Relaxed structures from a DFT study of Zn on W's site in free-standing monolayer 2H-WS2

They can include metastable forms and reference structures, such as a clean host or a free molecule. Learned potentials proposed many of the starting structures, and made any amorphous part.

A slab (S72W35Zn, charge +2), relaxed in r2SCAN+rVV10:
108
Lattice="19.0199 0 0 -9.5099 16.4717 0 0 0 19" pbc="T T F"
S 6.338 1.833 7.931
S 9.507 1.832 7.93
S 12.676 1.832 7.934
S -0.003 1.945 7.931
S -1.601 4.632 7.926
S 1.594 4.634 7.924
S 4.758 4.571 7.931
S 7.924 4.574 7.934
S 11.09 4.573 7.935
S 14.256 4.57 7.933
S -3.179 7.329 7.933
S -0.004 7.34 7.93
S 3.173 7.33 7.932
S 6.341 7.316 7.93
S 9.507 7.316 7.935
S 12.672 7.315 7.931
S -4.751 10.052 7.933
S -1.586 10.064 7.93
S 1.579 10.065 7.931
S 4.745 10.053 7.934
S 7.926 10.06 7.935
S 11.086 10.059 7.934
S -6.298 12.767 7.927
S -3.154 12.797 7.931
S -0.003 12.805 7.931
S 3.148 12.797 7.933
S 6.292 12.768 7.93
S -7.826 15.494 7.932
S -4.699 15.533 7.925
S 4.694 15.534 7.929
S 7.821 15.495 7.938
S -1.575 15.552 7.932
S 1.569 15.553 7.934
S 3.141 1.812 7.952
S 15.873 1.811 7.958
S 9.506 12.84 7.959
W 6.358 0.002 9.498
W 9.507 0.004 9.499
W 12.655 0.002 9.501
W 4.747 2.74 9.496
W 7.924 2.742 9.498
W 11.089 2.742 9.499
W 14.266 2.739 9.5
W -1.579 2.836 9.499
W 1.573 2.836 9.496
W -0.003 5.52 9.498
W 3.182 5.503 9.497
W 6.338 5.49 9.497
W 9.507 5.487 9.499
W 12.675 5.49 9.499
W 15.831 5.503 9.499
W -1.59 8.243 9.498
W 1.583 8.243 9.498
W 4.758 8.229 9.499
W 7.92 8.23 9.499
W 11.093 8.23 9.5
W 14.255 8.229 9.499
W -3.165 10.971 9.499
W -0.003 10.978 9.499
W 3.159 10.971 9.5
W 6.331 10.957 9.501
W 9.507 10.983 9.501
W 12.683 10.957 9.5
W -7.842 13.684 9.502
W -4.73 13.707 9.499
W -1.578 13.719 9.499
W 1.572 13.719 9.5
W 4.724 13.707 9.502
W 7.836 13.684 9.505
W -6.266 16.414 9.497
W 6.259 16.414 9.504
Zn 9.507 16.469 9.5
S 3.14 1.812 11.04
S 15.873 1.813 11.045
S 9.507 12.837 11.047
S 6.337 1.833 11.063
S 9.506 1.832 11.067
S 12.675 1.833 11.066
S -0.003 1.943 11.064
S -1.6 4.633 11.072
S 1.594 4.631 11.07
S 4.757 4.57 11.063
S 7.923 4.573 11.062
S 11.09 4.573 11.063
S 14.256 4.571 11.065
S -3.179 7.329 11.065
S -0.003 7.34 11.066
S 3.173 7.329 11.064
S 6.341 7.314 11.067
S 9.507 7.315 11.063
S 12.673 7.315 11.067
S -4.751 10.052 11.065
S -1.586 10.064 11.067
S 1.579 10.064 11.067
S 4.744 10.051 11.066
S 7.926 10.058 11.067
S 11.088 10.059 11.066
S -6.296 12.767 11.073
S -3.154 12.797 11.067
S -0.004 12.805 11.067
S 3.146 12.796 11.069
S 6.289 12.766 11.076
S -7.827 15.496 11.066
S -4.701 15.535 11.071
S 4.692 15.534 11.076
S 7.819 15.495 11.072
S -1.576 15.553 11.064
S 1.568 15.553 11.066

A slab (S72W35Zn, charge +2), relaxed in r2SCAN+rVV10:
108
Lattice="19.0199 0 0 -9.5099 16.4717 0 0 0 19" pbc="T T F"
S 6.34 1.836 7.933
S 9.51 1.835 7.931
S 12.679 1.836 7.934
S 0 1.943 7.938
S -1.597 4.635 7.927
S 1.597 4.635 7.927
S 4.76 4.573 7.933
S 7.926 4.576 7.935
S 11.093 4.576 7.935
S 14.259 4.573 7.934
S -3.177 7.332 7.933
S 0 7.343 7.931
S 3.176 7.332 7.933
S 6.344 7.318 7.931
S 9.51 7.318 7.935
S 12.675 7.318 7.931
S -4.748 10.054 7.933
S -1.583 10.067 7.93
S 1.582 10.067 7.931
S 4.748 10.055 7.933
S 7.929 10.062 7.933
S 11.09 10.062 7.933
S -6.295 12.771 7.927
S -3.151 12.8 7.931
S 0 12.808 7.931
S 3.15 12.8 7.931
S 6.294 12.771 7.927
S -7.827 15.5 7.937
S -4.697 15.537 7.926
S 4.697 15.537 7.928
S 7.827 15.5 7.939
S -1.572 15.556 7.933
S 1.572 15.556 7.933
S 3.143 1.814 7.956
S 15.877 1.814 7.957
S 9.509 12.842 7.956
Zn -0.002 0 9.524
W 6.361 0.005 9.499
W 9.51 0.007 9.499
W 12.658 0.005 9.5
W 4.75 2.742 9.499
W 7.927 2.745 9.499
W 11.092 2.745 9.499
W 14.269 2.742 9.5
W -1.576 2.839 9.502
W 1.576 2.839 9.5
W 0 5.523 9.5
W 3.185 5.506 9.499
W 6.341 5.492 9.499
W 9.51 5.49 9.499
W 12.678 5.492 9.499
W 15.834 5.506 9.5
W -1.587 8.246 9.499
W 1.586 8.246 9.499
W 4.761 8.232 9.499
W 7.923 8.233 9.499
W 11.096 8.233 9.499
W 14.258 8.232 9.499
W -3.162 10.974 9.499
W 0 10.981 9.499
W 3.162 10.974 9.499
W 6.334 10.96 9.5
W 9.51 10.986 9.5
W 12.685 10.96 9.499
W -7.839 13.687 9.5
W -4.727 13.71 9.499
W -1.576 13.722 9.499
W 1.575 13.722 9.499
W 4.726 13.71 9.5
W 7.838 13.687 9.501
W -6.263 16.416 9.5
W 6.263 16.416 9.502
S 3.144 1.815 11.044
S 15.875 1.815 11.045
S 9.51 12.841 11.044
S 6.341 1.836 11.065
S 9.509 1.835 11.067
S 12.678 1.836 11.066
S 0 1.951 11.072
S -1.598 4.637 11.073
S 1.597 4.636 11.073
S 4.76 4.573 11.065
S 7.926 4.576 11.063
S 11.093 4.576 11.063
S 14.259 4.573 11.066
S -3.176 7.333 11.065
S 0 7.344 11.067
S 3.176 7.332 11.065
S 6.344 7.318 11.067
S 9.51 7.318 11.063
S 12.675 7.318 11.067
S -4.748 10.054 11.065
S -1.583 10.067 11.067
S 1.582 10.067 11.067
S 4.747 10.054 11.065
S 7.929 10.062 11.065
S 11.09 10.062 11.065
S -6.294 12.77 11.073
S -3.151 12.799 11.067
S -0.001 12.808 11.067
S 3.149 12.799 11.067
S 6.293 12.769 11.073
S -7.821 15.496 11.071
S -4.696 15.537 11.072
S 4.695 15.536 11.074
S 7.819 15.495 11.073
S -1.572 15.555 11.065
S 1.571 15.555 11.065

A slab (S72W35Zn, charge +2, net moment 2 μB), relaxed in r2SCAN+rVV10:
108
Lattice="19.0199 0 0 -9.5099 16.4717 0 0 0 19" pbc="T T F"
S 3.17 1.83 7.948
S 6.346 1.833 7.94
S 9.511 1.833 7.94
S 12.684 1.831 7.94
S 0.001 1.918 7.939
S -1.592 4.619 7.933
S 1.596 4.613 7.937
S 4.761 4.579 7.941
S 7.929 4.578 7.943
S 11.096 4.574 7.943
S 14.264 4.566 7.939
S -3.176 7.324 7.941
S -0.002 7.334 7.938
S 3.172 7.326 7.939
S 6.344 7.32 7.941
S 9.509 7.322 7.943
S 12.676 7.318 7.94
S -4.754 10.057 7.941
S -1.587 10.064 7.939
S 1.577 10.061 7.939
S 4.742 10.051 7.939
S 7.928 10.069 7.94
S 11.087 10.07 7.938
S -6.303 12.78 7.931
S -3.159 12.802 7.937
S -0.008 12.806 7.938
S 3.142 12.795 7.936
S 6.28 12.764 7.927
S -7.843 15.508 7.932
S -4.716 15.546 7.935
S 4.685 15.529 7.928
S 7.786 15.476 7.924
S -1.578 15.555 7.939
S 1.566 15.552 7.939
S 15.882 1.799 7.963
S 9.499 12.854 7.961
W 6.357 -0.001 9.502
W 9.506 0.004 9.502
W 4.763 2.75 9.503
W 7.928 2.748 9.503
W 11.097 2.742 9.503
W 14.275 2.738 9.503
W -1.554 2.818 9.505
W 1.604 2.8 9.504
W 0 5.514 9.503
W 3.179 5.505 9.503
W 6.344 5.491 9.503
W 9.513 5.492 9.503
W 12.681 5.488 9.502
W 15.839 5.496 9.503
W -1.589 8.24 9.503
W 1.584 8.237 9.503
W 4.757 8.23 9.503
W 7.923 8.239 9.503
W 11.094 8.237 9.502
W 14.259 8.232 9.502
W -3.168 10.974 9.502
W -0.005 10.978 9.502
W 3.156 10.97 9.503
W 6.325 10.958 9.502
W 9.509 10.993 9.502
W 12.68 10.968 9.502
W -7.844 13.715 9.5
W -4.734 13.713 9.502
W -1.584 13.724 9.502
W 1.569 13.719 9.502
W 4.716 13.704 9.502
W 7.82 13.682 9.501
W 6.25 16.405 9.502
Zn 9.476 16.449 9.493
W -6.282 16.46 9.501
W 3.143 16.47 9.503
S 15.881 1.798 11.043
S 9.499 12.855 11.04
S 3.17 1.829 11.058
S 6.346 1.832 11.065
S 9.511 1.833 11.065
S 12.684 1.831 11.065
S 0 1.92 11.069
S -1.593 4.621 11.074
S 1.596 4.613 11.071
S 4.761 4.579 11.066
S 7.929 4.577 11.064
S 11.096 4.574 11.063
S 14.264 4.567 11.066
S -3.177 7.325 11.064
S -0.003 7.334 11.067
S 3.172 7.327 11.067
S 6.344 7.32 11.066
S 9.51 7.323 11.062
S 12.676 7.318 11.065
S -4.754 10.058 11.064
S -1.588 10.064 11.066
S 1.577 10.062 11.067
S 4.742 10.052 11.066
S 7.929 10.069 11.065
S 11.087 10.07 11.065
S -6.305 12.781 11.072
S -3.159 12.802 11.066
S -0.008 12.806 11.066
S 3.142 12.795 11.068
S 6.281 12.764 11.076
S -7.848 15.511 11.065
S -4.717 15.546 11.069
S 4.686 15.528 11.076
S 7.79 15.477 11.076
S -1.579 15.554 11.066
S 1.566 15.552 11.066

A slab (S72W35Zn, net moment 2 μB), relaxed in r2SCAN+rVV10:
108
Lattice="19.0199 0 0 -9.5099 16.4717 0 0 0 19" pbc="T T F"
S 6.343 1.833 7.937
S 9.514 1.831 7.935
S 12.689 1.829 7.936
S 0.011 1.952 7.935
S -1.59 4.633 7.931
S 1.601 4.636 7.928
S 4.761 4.578 7.936
S 7.93 4.574 7.937
S 11.099 4.572 7.938
S 14.269 4.566 7.936
S -3.174 7.332 7.935
S 0.001 7.346 7.932
S 3.175 7.335 7.933
S 6.344 7.317 7.936
S 9.513 7.316 7.937
S 12.68 7.315 7.935
S -4.75 10.058 7.934
S -1.585 10.07 7.933
S 1.579 10.068 7.933
S 4.744 10.053 7.934
S 7.925 10.058 7.936
S 11.093 10.06 7.937
S -6.309 12.782 7.932
S -3.157 12.803 7.934
S -0.004 12.808 7.933
S 3.147 12.796 7.932
S 6.294 12.765 7.928
S -7.845 15.509 7.929
S -4.715 15.543 7.932
S 4.7 15.53 7.931
S 7.821 15.483 7.933
S -1.577 15.554 7.934
S 1.572 15.552 7.935
S 3.159 1.823 7.953
S 15.891 1.805 7.961
S 9.51 12.823 7.953
W 6.358 -0.001 9.5
W 9.509 0.001 9.5
Zn 19.015 0.001 9.492
W 4.757 2.748 9.5
W 7.93 2.744 9.5
W 11.101 2.741 9.5
W 14.279 2.736 9.5
W -1.555 2.83 9.501
W 1.595 2.832 9.501
W -3.178 5.507 9.499
W 0.004 5.53 9.499
W 3.184 5.515 9.5
W 6.344 5.49 9.5
W 9.514 5.487 9.5
W 12.686 5.486 9.499
W -1.586 8.247 9.499
W 1.586 8.247 9.499
W 4.756 8.234 9.5
W 7.927 8.231 9.5
W 11.098 8.23 9.5
W 14.263 8.235 9.499
W -6.332 10.965 9.5
W -3.166 10.977 9.499
W -0.003 10.982 9.499
W 3.16 10.973 9.5
W 6.324 10.955 9.5
W 9.508 10.976 9.5
W -7.871 13.692 9.5
W -4.734 13.713 9.5
W -1.58 13.723 9.5
W 1.573 13.719 9.5
W 4.722 13.701 9.5
W 7.853 13.673 9.499
W -6.284 16.441 9.5
W 6.28 16.402 9.499
W 3.15 16.469 9.5
S 3.16 1.823 11.047
S 15.891 1.805 11.039
S 9.51 12.823 11.047
S 6.344 1.833 11.063
S 9.514 1.831 11.064
S 12.689 1.829 11.063
S 0.011 1.953 11.065
S -1.59 4.634 11.069
S 1.601 4.637 11.072
S 4.761 4.578 11.064
S 7.93 4.574 11.062
S 11.1 4.572 11.061
S 14.269 4.567 11.063
S -3.174 7.332 11.064
S 0 7.347 11.067
S 3.174 7.335 11.066
S 6.344 7.317 11.064
S 9.513 7.316 11.062
S 12.681 7.315 11.064
S -4.75 10.058 11.065
S -1.585 10.069 11.066
S 1.579 10.068 11.066
S 4.744 10.053 11.066
S 7.925 10.058 11.064
S 11.093 10.06 11.063
S -6.309 12.782 11.067
S -3.157 12.803 11.065
S -0.004 12.808 11.066
S 3.146 12.796 11.068
S 6.294 12.766 11.072
S -7.847 15.512 11.068
S -4.715 15.543 11.067
S 4.701 15.53 11.069
S 7.825 15.486 11.063
S -1.577 15.554 11.065
S 1.572 15.552 11.064

A slab (S72W35Zn), relaxed in r2SCAN+rVV10:
108
Lattice="19.0199 0 0 -9.5099 16.4717 0 0 0 19" pbc="T T F"
S 3.16 1.83 7.944
S 6.345 1.827 7.934
S 9.511 1.828 7.935
S 12.689 1.827 7.936
S -0.014 1.965 7.929
S 1.595 4.618 7.937
S 4.76 4.571 7.937
S 7.928 4.572 7.935
S 11.098 4.569 7.937
S 14.268 4.563 7.936
S -1.595 4.652 7.921
S -3.177 7.336 7.935
S 0 7.347 7.931
S 3.173 7.329 7.932
S 6.343 7.314 7.934
S 9.511 7.313 7.936
S 12.679 7.314 7.935
S -4.753 10.061 7.934
S -1.588 10.07 7.933
S 1.579 10.065 7.933
S 4.746 10.052 7.932
S 7.927 10.057 7.937
S 11.096 10.056 7.934
S -6.32 12.785 7.938
S -3.163 12.803 7.933
S -0.009 12.805 7.933
S 3.144 12.791 7.931
S 6.305 12.774 7.937
S 9.501 12.812 7.945
S -4.726 15.546 7.938
S 1.564 15.549 7.935
S 4.681 15.52 7.921
S 7.8 15.496 7.931
S -1.583 15.551 7.934
S 15.906 1.794 7.975
S -7.879 15.525 7.958
W 6.355 -0.001 9.5
Zn 18.973 0.022 9.525
W 4.759 2.737 9.5
W 7.927 2.742 9.499
W 11.099 2.738 9.499
W 14.279 2.733 9.499
W 1.617 2.802 9.5
W -1.538 2.865 9.499
W -3.181 5.51 9.499
W -0.004 5.531 9.499
W 3.18 5.509 9.499
W 6.343 5.487 9.498
W 9.513 5.484 9.499
W 12.685 5.484 9.499
W -1.587 8.249 9.499
W 1.586 8.244 9.499
W 4.756 8.23 9.498
W 7.925 8.227 9.499
W 11.095 8.228 9.499
W 14.26 8.237 9.499
W -3.169 10.979 9.5
W -0.005 10.979 9.499
W 3.16 10.969 9.499
W 6.325 10.957 9.499
W 9.515 10.974 9.5
W 12.685 10.962 9.5
W -7.893 13.708 9.503
W -4.736 13.711 9.501
W -1.586 13.72 9.5
W 1.569 13.716 9.499
W 4.715 13.703 9.499
W 7.888 13.663 9.501
W -6.312 16.445 9.502
W 6.257 16.365 9.5
W -0.007 16.469 9.499
W 3.144 16.465 9.499
S 15.905 1.794 11.023
S 3.162 1.832 11.057
S 6.345 1.828 11.065
S 9.512 1.828 11.063
S 12.689 1.827 11.062
S -0.014 1.97 11.078
S 1.596 4.62 11.062
S 4.76 4.572 11.061
S 7.928 4.572 11.062
S 11.098 4.569 11.06
S 14.268 4.562 11.062
S -1.595 4.652 11.077
S -3.177 7.336 11.063
S 0.001 7.347 11.067
S 3.173 7.329 11.065
S 6.342 7.314 11.063
S 9.51 7.313 11.062
S 12.679 7.313 11.063
S -4.752 10.06 11.066
S -1.587 10.07 11.066
S 1.579 10.065 11.065
S 4.745 10.052 11.065
S 7.926 10.055 11.061
S 11.096 10.055 11.065
S -6.319 12.783 11.065
S -3.162 12.802 11.068
S -0.008 12.805 11.066
S 3.144 12.791 11.066
S 6.303 12.773 11.063
S 9.5 12.809 11.058
S -7.873 15.522 11.056
S -4.724 15.546 11.065
S 1.565 15.549 11.063
S 4.68 15.52 11.077
S 7.792 15.491 11.079
S -1.582 15.551 11.065

A slab (S72W35Zn, net moment 4 μB), relaxed in r2SCAN+rVV10:
108
Lattice="19.0199 0 0 -9.5099 16.4717 0 0 0 19" pbc="T T F"
S 3.178 1.837 7.949
S 6.351 1.833 7.937
S 9.513 1.831 7.936
S 12.678 1.828 7.937
S -1.585 4.609 7.923
S 1.593 4.622 7.921
S 4.764 4.582 7.937
S 7.93 4.577 7.938
S 11.097 4.574 7.938
S 14.265 4.573 7.938
S -3.174 7.325 7.936
S -0.003 7.335 7.936
S 3.171 7.329 7.935
S 6.343 7.321 7.936
S 9.512 7.319 7.938
S 12.679 7.318 7.936
S -4.754 10.06 7.936
S -1.588 10.065 7.934
S 1.576 10.064 7.934
S 4.742 10.054 7.935
S 7.923 10.06 7.937
S 11.094 10.063 7.938
S -6.312 12.795 7.92
S -3.162 12.803 7.937
S -0.007 12.805 7.934
S 3.146 12.797 7.934
S 6.294 12.772 7.927
S -4.717 15.54 7.919
S 4.703 15.534 7.928
S 7.825 15.491 7.924
S -1.579 15.554 7.936
S 1.569 15.55 7.935
S 15.861 1.815 7.952
S 0.024 1.893 7.96
S 9.5 12.819 7.951
S -7.88 15.549 7.975
W 9.507 0 9.5
W 7.932 2.746 9.5
W 11.096 2.744 9.5
W 14.265 2.741 9.5
W -1.595 2.813 9.5
W 1.618 2.832 9.5
W 4.769 2.753 9.5
W -3.171 5.499 9.5
W 0.002 5.509 9.5
W 3.177 5.506 9.5
W 6.346 5.494 9.5
W 9.514 5.49 9.5
W 12.682 5.49 9.5
W -1.59 8.241 9.5
W 1.583 8.241 9.5
W 4.754 8.233 9.5
W 7.925 8.233 9.5
W 11.097 8.234 9.5
W 14.262 8.234 9.5
W -6.335 10.976 9.5
W -3.169 10.975 9.5
W -0.006 10.978 9.5
W 3.156 10.971 9.5
W 6.322 10.96 9.5
W 9.507 10.977 9.5
W -7.874 13.673 9.499
W -4.742 13.719 9.5
W -1.583 13.723 9.5
W 1.57 13.719 9.5
W 4.723 13.707 9.5
W 7.853 13.673 9.499
W 6.266 16.433 9.499
W -6.249 16.46 9.5
W -3.157 16.469 9.5
W 3.146 16.464 9.5
Zn 9.442 16.452 9.494
S 15.861 1.814 11.047
S 0.024 1.892 11.04
S 9.5 12.82 11.048
S -7.881 15.551 11.022
S 3.178 1.837 11.051
S 6.351 1.833 11.064
S 9.513 1.83 11.064
S 12.679 1.828 11.063
S -1.585 4.609 11.077
S 1.593 4.622 11.079
S 4.764 4.582 11.064
S 7.931 4.577 11.063
S 11.098 4.574 11.063
S 14.266 4.573 11.062
S -3.174 7.325 11.064
S -0.003 7.334 11.064
S 3.171 7.329 11.065
S 6.343 7.321 11.064
S 9.512 7.319 11.063
S 12.679 7.318 11.064
S -4.754 10.06 11.064
S -1.588 10.065 11.066
S 1.576 10.064 11.066
S 4.742 10.054 11.065
S 7.923 10.061 11.064
S 11.094 10.063 11.063
S -6.313 12.795 11.08
S -3.162 12.803 11.064
S -0.007 12.805 11.066
S 3.146 12.797 11.066
S 6.294 12.773 11.072
S -4.717 15.54 11.081
S 4.704 15.534 11.071
S 7.828 15.493 11.072
S -1.579 15.554 11.065
S 1.569 15.55 11.065

A slab (S72W35Zn, charge +1, net moment 1 μB), relaxed in r2SCAN+rVV10:
108
Lattice="19.0199 0 0 -9.5099 16.4717 0 0 0 19" pbc="T T F"
S 3.173 1.831 7.945
S 6.348 1.834 7.935
S 9.511 1.833 7.935
S 12.681 1.832 7.937
S 0.001 1.921 7.936
S -1.593 4.624 7.93
S 1.597 4.616 7.933
S 4.763 4.58 7.935
S 7.93 4.578 7.936
S 11.095 4.575 7.937
S 14.263 4.568 7.935
S -3.176 7.327 7.936
S -0.002 7.336 7.932
S 3.172 7.328 7.933
S 6.344 7.319 7.934
S 9.51 7.321 7.937
S 12.676 7.318 7.934
S 4.74 10.049 7.935
S -4.752 10.056 7.936
S -1.587 10.064 7.933
S 1.576 10.062 7.933
S 7.928 10.066 7.936
S 11.088 10.067 7.935
S -6.3 12.778 7.929
S -3.156 12.801 7.933
S -0.008 12.805 7.933
S 3.139 12.793 7.933
S 6.278 12.761 7.926
S -7.843 15.508 7.934
S -4.712 15.546 7.933
S 4.682 15.528 7.927
S 7.788 15.477 7.925
S -1.577 15.554 7.933
S 1.564 15.552 7.935
S 15.88 1.8 7.961
S 9.5 12.852 7.961
W 6.361 0.001 9.5
W 9.505 0.003 9.501
W 7.93 2.748 9.5
W 11.095 2.744 9.501
W 14.273 2.739 9.501
W -1.555 2.822 9.501
W 1.605 2.803 9.501
W 4.763 2.75 9.5
W -0.001 5.517 9.5
W 3.182 5.507 9.5
W 6.345 5.493 9.5
W 9.512 5.491 9.5
W 12.681 5.489 9.5
W 15.837 5.5 9.5
W -1.588 8.241 9.5
W 1.583 8.239 9.5
W 4.755 8.229 9.5
W 7.924 8.236 9.5
W 11.095 8.237 9.5
W 14.259 8.232 9.5
W -3.166 10.975 9.5
W -0.006 10.977 9.5
W 3.155 10.969 9.501
W 6.324 10.956 9.5
W 9.509 10.991 9.5
W 12.682 10.965 9.5
W -7.84 13.713 9.499
W -4.732 13.712 9.5
W -1.582 13.722 9.5
W 1.567 13.719 9.501
W 4.714 13.702 9.501
W 7.819 13.68 9.5
W 6.248 16.405 9.5
W -6.278 16.46 9.5
W 3.14 16.47 9.501
Zn 9.484 16.453 9.493
S 15.88 1.8 11.04
S 9.5 12.853 11.039
S 3.173 1.831 11.055
S 6.348 1.834 11.065
S 9.511 1.834 11.066
S 12.681 1.833 11.064
S 0 1.921 11.064
S -1.594 4.625 11.071
S 1.598 4.617 11.067
S 4.763 4.58 11.065
S 7.93 4.578 11.064
S 11.095 4.575 11.063
S 14.263 4.569 11.066
S -3.176 7.327 11.064
S -0.002 7.336 11.067
S 3.172 7.328 11.067
S 6.344 7.319 11.066
S 9.51 7.321 11.063
S 12.676 7.318 11.066
S 4.74 10.049 11.066
S -4.752 10.056 11.064
S -1.587 10.064 11.067
S 1.575 10.061 11.067
S 7.928 10.066 11.064
S 11.088 10.068 11.065
S -6.301 12.779 11.071
S -3.157 12.801 11.068
S -0.008 12.804 11.068
S 3.139 12.793 11.069
S 6.279 12.761 11.075
S -7.844 15.51 11.064
S -4.712 15.546 11.067
S 4.683 15.528 11.074
S 7.792 15.478 11.072
S -1.578 15.554 11.067
S 1.564 15.552 11.067

A slab (S72W35Zn, charge +1, net moment 3 μB), relaxed in r2SCAN+rVV10:
108
Lattice="19.0199 0 0 -9.5099 16.4717 0 0 0 19" pbc="T T F"
S 3.173 1.837 7.948
S 6.347 1.833 7.938
S 9.516 1.829 7.937
S 12.693 1.826 7.937
S 0.024 1.954 7.936
S -1.586 4.632 7.928
S 1.602 4.638 7.925
S 4.764 4.582 7.936
S 7.932 4.573 7.938
S 11.102 4.568 7.939
S 14.272 4.561 7.937
S -3.176 7.33 7.937
S -0.003 7.346 7.934
S 3.173 7.335 7.934
S 6.343 7.316 7.937
S 9.513 7.311 7.938
S 12.681 7.311 7.936
S -4.759 10.062 7.937
S -1.592 10.071 7.935
S 1.574 10.069 7.936
S 4.74 10.051 7.935
S 7.921 10.051 7.936
S 11.092 10.055 7.938
S -6.325 12.795 7.928
S -3.17 12.808 7.938
S -0.011 12.81 7.936
S 3.143 12.795 7.934
S 6.29 12.759 7.926
S 9.502 12.803 7.948
S -4.734 15.547 7.927
S 4.7 15.524 7.929
S 7.824 15.47 7.935
S -1.585 15.557 7.937
S 1.57 15.552 7.938
S 15.901 1.797 7.963
S -7.893 15.537 7.956
W 6.345 0 9.501
W 9.506 0.001 9.501
Zn 18.975 0.022 9.491
W 7.933 2.744 9.501
W 11.104 2.737 9.501
W 14.285 2.73 9.5
W -1.547 2.834 9.5
W 1.616 2.839 9.5
W 4.765 2.754 9.501
W -3.177 5.501 9.5
W 0.005 5.527 9.5
W 3.183 5.517 9.5
W 6.346 5.489 9.501
W 9.516 5.484 9.501
W 12.689 5.483 9.5
W -1.59 8.248 9.5
W 1.583 8.246 9.5
W 4.755 8.232 9.501
W 7.926 8.227 9.501
W 11.097 8.225 9.501
W 14.258 8.234 9.5
W -3.175 10.979 9.501
W -0.009 10.983 9.501
W 3.157 10.972 9.501
W 6.321 10.951 9.501
W 9.504 10.965 9.501
W 12.678 10.973 9.501
W -7.896 13.678 9.5
W -4.752 13.722 9.501
W -1.589 13.727 9.501
W 1.569 13.719 9.501
W 4.721 13.699 9.501
W 7.855 13.651 9.5
W 6.279 16.388 9.5
W -6.282 16.466 9.5
W 3.153 16.467 9.5
S 15.901 1.797 11.037
S -7.895 15.539 11.041
S 3.172 1.837 11.053
S 6.347 1.833 11.063
S 9.516 1.829 11.065
S 12.693 1.826 11.064
S 0.024 1.951 11.062
S -1.586 4.632 11.072
S 1.602 4.638 11.075
S 4.764 4.582 11.065
S 7.932 4.573 11.063
S 11.103 4.568 11.061
S 14.272 4.561 11.063
S -3.176 7.33 11.063
S -0.003 7.346 11.066
S 3.172 7.335 11.066
S 6.343 7.316 11.064
S 9.513 7.312 11.063
S 12.681 7.311 11.064
S -4.759 10.061 11.064
S -1.593 10.071 11.066
S 1.574 10.068 11.066
S 4.74 10.051 11.067
S 7.921 10.051 11.065
S 11.092 10.055 11.063
S -6.326 12.795 11.073
S -3.17 12.808 11.063
S -0.011 12.809 11.066
S 3.143 12.795 11.067
S 6.291 12.76 11.075
S 9.502 12.804 11.053
S -4.734 15.547 11.074
S 4.701 15.525 11.072
S 7.826 15.471 11.062
S -1.586 15.557 11.064
S 1.57 15.552 11.064

A slab (S72W35Zn, charge +2), relaxed in HSE06:
108
Lattice="18.9535 0 0 -9.4768 16.4142 0 0 0 19" pbc="T T F"
S 6.319 1.829 7.939
S 9.476 1.828 7.937
S 12.634 1.83 7.939
S 0 1.958 7.934
S -1.592 4.627 7.929
S 1.591 4.626 7.929
S 4.744 4.557 7.939
S 7.899 4.56 7.941
S 11.054 4.56 7.941
S 14.209 4.558 7.939
S -3.165 7.308 7.939
S 0 7.321 7.937
S 3.165 7.308 7.939
S 6.322 7.292 7.937
S 9.477 7.292 7.941
S 12.631 7.292 7.937
S -4.73 10.018 7.939
S -1.576 10.032 7.937
S 1.577 10.032 7.937
S 4.731 10.018 7.939
S 7.902 10.026 7.939
S 11.052 10.026 7.939
S -6.265 12.721 7.928
S 6.265 12.721 7.928
S -3.136 12.753 7.937
S 0 12.763 7.937
S 3.137 12.754 7.937
S -7.778 15.433 7.931
S 7.779 15.434 7.931
S -4.673 15.479 7.928
S -1.565 15.501 7.939
S 1.565 15.501 7.939
S 4.673 15.48 7.928
S 3.131 1.807 7.965
S 15.822 1.809 7.964
S 9.477 12.797 7.963
Zn 0.002 0 9.478
W 6.34 0.003 9.501
W 9.477 0.007 9.501
W 12.614 0.004 9.501
W 4.736 2.734 9.501
W 7.899 2.735 9.501
W 11.053 2.736 9.501
W 14.217 2.735 9.501
W -1.571 2.843 9.501
W 1.57 2.842 9.501
W 0 5.506 9.5
W 3.173 5.488 9.5
W 6.319 5.473 9.501
W 9.476 5.471 9.501
W 12.634 5.473 9.501
W 15.78 5.489 9.501
W -1.582 8.219 9.501
W 1.582 8.218 9.501
W 4.745 8.203 9.501
W 7.896 8.204 9.501
W 11.057 8.204 9.501
W 14.209 8.203 9.501
W -3.15 10.935 9.501
W 0 10.943 9.501
W 3.15 10.935 9.501
W 6.31 10.922 9.5
W 9.477 10.944 9.5
W 12.644 10.921 9.501
W -7.8 13.633 9.498
W 7.8 13.632 9.498
W -4.708 13.66 9.5
W -1.568 13.674 9.501
W 1.569 13.674 9.501
W 4.708 13.661 9.5
W -6.229 16.351 9.5
W 6.229 16.353 9.499
S 3.13 1.806 11.036
S 15.822 1.807 11.036
S 9.477 12.799 11.035
S 6.319 1.829 11.062
S 9.476 1.829 11.064
S 12.634 1.83 11.062
S 0 1.955 11.062
S -1.592 4.627 11.072
S 1.591 4.626 11.072
S 4.744 4.557 11.062
S 7.899 4.56 11.061
S 11.054 4.56 11.061
S 14.209 4.558 11.062
S -3.165 7.308 11.062
S 0 7.32 11.064
S 3.165 7.307 11.062
S 6.322 7.292 11.064
S 9.476 7.293 11.061
S 12.631 7.293 11.064
S -4.73 10.019 11.062
S -1.576 10.032 11.065
S 1.577 10.032 11.065
S 4.731 10.019 11.062
S 7.902 10.027 11.062
S 11.052 10.027 11.062
S -6.267 12.723 11.072
S 6.267 12.723 11.071
S -3.137 12.753 11.064
S 0 12.763 11.065
S 3.138 12.754 11.064
S -7.785 15.438 11.059
S 7.786 15.438 11.058
S -4.675 15.479 11.072
S -1.565 15.501 11.062
S 1.565 15.501 11.062
S 4.675 15.48 11.072
